Relaxed structures: Zn0.3125Cd0.6875Se/Hg0.4375Zn0.25Mg0.3125Se on InP(001)

Each layer is strained to the substrate's lattice, and an alloy is one quasirandom cell.

Bulk Hg0.4375Zn0.25Mg0.3125Se, strained in its (001) plane (7 Hg, 5 Mg, 16 Se and 4 Zn atoms), relaxed in r2SCAN+rVV10:
32
Lattice="8.3226 0 0 0 8.3226 0 0 0 12.1091" pbc="T T T"
Hg 0.041 8.29 0.725
Hg 4.125 8.284 0.706
Mg 0.015 4.212 0.761
Zn 4.128 4.189 0.769
Se 6.172 4.18 2.101
Se 2.134 4.298 2.219
Se 6.241 0.006 2.304
Se 2.087 8.183 2.432
Hg 2.063 2.149 3.774
Hg 6.242 2.171 3.825
Zn 2.102 6.161 3.826
Hg 6.265 6.185 3.858
Se 0.15 6.15 5.336
Se 4.046 6.104 5.31
Se 4.144 2.196 5.427
Se 0.003 2.138 5.464
Zn 0.035 4.175 6.808
Zn 4.125 4.181 6.831
Mg 0.048 8.272 6.808
Hg 4.144 8.278 6.831
Se 6.241 4.263 8.112
Se 2.078 4.163 8.218
Se 6.318 8.265 8.346
Se 2.014 8.319 8.43
Mg 2.082 2.136 9.799
Hg 6.225 2.187 9.794
Mg 2.08 6.185 9.801
Mg 6.223 6.187 9.813
Se 4.147 6.086 11.309
Se 8.317 6.154 11.25
Se 0.072 2.167 11.356
Se 4.085 2.215 11.401

A superlattice of the two layers (15 Cd, 12 Hg, 6 Mg, 48 Se and 15 Zn atoms), relaxed in r2SCAN:
96
Lattice="8.3226 0 0 0 8.3226 0 0 0 36.4096" pbc="T T T"
Zn 4.175 0.01 0.718
Zn 8.304 0.006 0.714
Zn 8.307 4.161 0.746
Cd 4.183 4.18 0.756
Se 2.078 8.319 2.033
Se 6.24 0.071 2.124
Se 6.355 4.084 2.243
Se 1.968 4.17 2.156
Zn 6.266 2.051 3.64
Cd 2.072 2.044 3.684
Cd 2.06 6.284 3.697
Cd 6.257 6.274 3.732
Se 4.282 2.076 5.125
Se 8.21 2.061 5.155
Se 0.019 6.238 5.337
Se 4.137 6.238 5.303
Cd 0.011 0.052 6.847
Cd 4.134 0.057 6.835
Cd 4.139 4.096 6.843
Cd 0.016 4.087 6.853
Se 6.238 0.003 8.4
Se 6.237 4.156 8.432
Se 2.065 0.113 8.492
Se 2.077 4.031 8.527
Zn 2.049 2.051 10.001
Cd 6.268 2.063 10.015
Cd 2.044 6.25 10
Cd 6.269 6.259 10.003
Se 4.049 1.96 11.424
Se 0.102 2.065 11.534
Se 4.166 6.355 11.567
Se 8.304 6.247 11.675
Cd 4.174 4.109 12.934
Zn 8.315 4.113 12.934
Zn 4.156 0.045 12.951
Zn 8.312 0.04 12.981
Se 2.088 0.018 14.296
Se 1.971 4.143 14.345
Se 6.22 0.139 14.358
Se 6.352 4.018 14.412
Cd 6.246 6.254 15.827
Cd 2.093 2.068 15.944
Zn 6.257 2.069 15.924
Cd 2.08 6.255 15.887
Se 8.225 2.103 17.401
Se 4.275 2.203 17.427
Se 8.31 6.195 17.449
Se 4.177 6.124 17.468
Hg 4.165 0.012 18.939
Mg 0.008 4.142 18.936
Zn 4.176 4.168 18.95
Hg 0.015 8.319 19.016
Se 6.196 4.175 20.33
Se 2.147 4.26 20.38
Se 6.231 0.022 20.598
Se 2.108 8.207 20.642
Hg 2.076 2.16 22.017
Zn 2.103 6.151 21.994
Hg 6.247 2.201 22.092
Hg 6.273 6.173 22.101
Se 4.032 6.098 23.52
Se 0.172 6.161 23.557
Se 0.018 2.15 23.712
Se 4.143 2.193 23.679
Zn 0.041 4.194 25.046
Mg 0.035 8.282 25.046
Zn 4.124 4.189 25.059
Hg 4.135 8.259 25.072
Se 6.24 4.283 26.345
Se 2.085 4.169 26.452
Se 6.313 8.272 26.591
Se 2.002 8.314 26.672
Mg 2.096 2.143 28.021
Hg 6.231 2.209 28.038
Mg 2.083 6.177 28.038
Mg 6.221 6.195 28.059
Se 4.142 6.077 29.546
Se 8.322 6.092 29.48
Se 0.091 2.19 29.584
Se 4.08 2.233 29.641
Hg 0.048 8.271 30.986
Hg 4.109 8.287 31.036
Zn 4.121 4.196 31.141
Mg 0.032 4.189 31.164
Se 6.17 4.192 32.486
Se 2.142 4.322 32.649
Se 6.259 8.316 32.569
Se 2.051 8.171 32.738
Hg 2.053 2.108 34.113
Hg 6.259 2.121 34.131
Zn 2.071 6.23 34.246
Hg 6.273 6.236 34.207
Se 4.162 1.992 35.728
Se 4.067 6.351 35.679
Se 8.313 2.099 35.813
Se 0.096 6.225 35.767
